Relaxed structures: P63mc BeO(11-20) on P3221 SiO2(01-11)

3 cells of BeO(11-20) on 2 of SiO2(01-11), with [1-100] along [2-1-10]; the film is strained by +4.7% and +4.4% in the plane and −1.5% along its normal. The learned potential PET-MAD placed the film on the substrate, for up to three pairs of terminations. DFT then relaxed up to 6 Å on each side of the interface, with the rest of the substrate held and the rest of the film rigid, and the same atoms of each slab alone.

The strained slab of P63mc BeO(11-20) alone (72 Be and 72 O atoms), relaxed in r2SCAN+rVV10:
144
Lattice="4.874 0 0 0 13.6808 0 0 0 28" pbc="T T F"
O 2.013 1.59 6.797
O 3.467 3.87 6.797
O 2.013 6.151 6.797
O 3.467 8.431 6.797
O 2.013 10.711 6.797
O 3.467 12.991 6.797
Be 2.124 0.063 6.96
Be 3.356 2.343 6.96
Be 2.124 4.623 6.96
Be 3.356 6.903 6.96
Be 2.125 9.184 6.96
Be 3.356 11.464 6.96
O 4.386 1.654 8.005
Be 1.101 2.207 7.978
O 1.095 3.934 8.005
Be 4.379 4.487 7.978
O 4.386 6.214 8.005
Be 1.101 6.767 7.978
O 1.095 8.494 8.005
Be 4.379 9.048 7.978
O 4.386 10.775 8.005
Be 1.101 11.328 7.978
O 1.095 13.055 8.004
Be 4.378 13.608 7.978
O 1.942 1.655 9.377
Be 3.554 2.215 9.388
O 3.538 3.935 9.377
Be 1.926 4.496 9.388
O 1.942 6.216 9.378
Be 3.554 6.776 9.388
O 3.538 8.495 9.377
Be 1.926 9.056 9.388
O 1.942 10.776 9.377
Be 3.554 11.336 9.388
O 3.538 13.056 9.377
Be 1.926 13.616 9.388
O 4.384 1.653 10.688
Be 1.119 2.213 10.685
O 1.096 3.933 10.688
Be 4.361 4.493 10.685
O 4.384 6.213 10.688
Be 1.119 6.774 10.685
O 1.096 8.493 10.688
Be 4.362 9.053 10.685
O 4.384 10.773 10.688
Be 1.119 11.334 10.685
O 1.096 13.054 10.688
Be 4.362 13.614 10.685
O 1.943 1.654 12.012
Be 3.555 2.215 12.012
O 3.536 3.934 12.012
Be 1.928 4.495 12.012
O 1.943 6.214 12.012
Be 3.555 6.775 12.012
O 3.536 8.494 12.012
Be 1.928 9.055 12.012
O 1.943 10.774 12.012
Be 3.555 11.335 12.012
O 3.536 13.054 12.012
Be 1.928 13.616 12.012
O 4.38 1.654 13.336
Be 1.118 2.215 13.336
O 1.099 3.934 13.336
Be 4.365 4.495 13.336
O 4.38 6.214 13.336
Be 1.118 6.775 13.336
O 1.099 8.494 13.336
Be 4.365 9.055 13.336
O 4.38 10.774 13.336
Be 1.118 11.335 13.336
O 1.099 13.054 13.336
Be 4.365 13.616 13.336
O 1.943 1.654 14.66
Be 3.555 2.215 14.66
O 3.536 3.934 14.66
Be 1.928 4.495 14.66
O 1.943 6.214 14.66
Be 3.555 6.775 14.66
O 3.536 8.494 14.66
Be 1.928 9.055 14.66
O 1.943 10.774 14.66
Be 3.555 11.335 14.66
O 3.536 13.054 14.66
Be 1.928 13.616 14.66
O 4.38 1.654 15.984
Be 1.118 2.215 15.984
O 1.099 3.934 15.984
Be 4.365 4.495 15.984
O 4.38 6.214 15.984
Be 1.118 6.775 15.984
O 1.099 8.494 15.984
Be 4.365 9.055 15.984
O 4.38 10.774 15.984
Be 1.118 11.335 15.984
O 1.099 13.054 15.984
Be 4.365 13.616 15.984
O 1.943 1.654 17.308
Be 3.555 2.215 17.308
O 3.536 3.934 17.308
Be 1.928 4.495 17.308
O 1.943 6.214 17.308
Be 3.555 6.775 17.308
O 3.536 8.494 17.308
Be 1.928 9.055 17.308
O 1.943 10.774 17.308
Be 3.555 11.335 17.308
O 3.536 13.054 17.308
Be 1.928 13.616 17.308
O 4.379 1.653 18.617
Be 1.117 2.218 18.605
O 1.104 3.935 18.619
Be 4.366 4.497 18.603
O 4.379 6.214 18.617
Be 1.117 6.778 18.605
O 1.104 8.495 18.619
Be 4.366 9.057 18.603
O 4.379 10.774 18.617
Be 1.117 11.338 18.605
O 1.104 13.055 18.619
Be 4.366 13.617 18.603
O 1.952 1.653 19.987
Be 3.54 2.209 20.008
O 3.533 3.933 19.985
Be 1.944 4.489 20.008
O 1.952 6.213 19.987
Be 3.54 6.769 20.008
O 3.533 8.493 19.985
Be 1.944 9.049 20.008
O 1.952 10.774 19.987
Be 3.54 11.329 20.008
O 3.533 13.053 19.985
Be 1.944 13.609 20.008
Be 4.563 0.06 21.027
Be 0.92 2.341 21.029
Be 4.563 4.62 21.027
Be 0.92 6.901 21.029
Be 4.563 9.18 21.027
Be 0.92 11.461 21.029
O 4.448 1.588 21.196
O 1.033 3.868 21.196
O 4.448 6.148 21.196
O 1.033 8.428 21.196
O 4.448 10.709 21.196
O 1.033 12.988 21.196
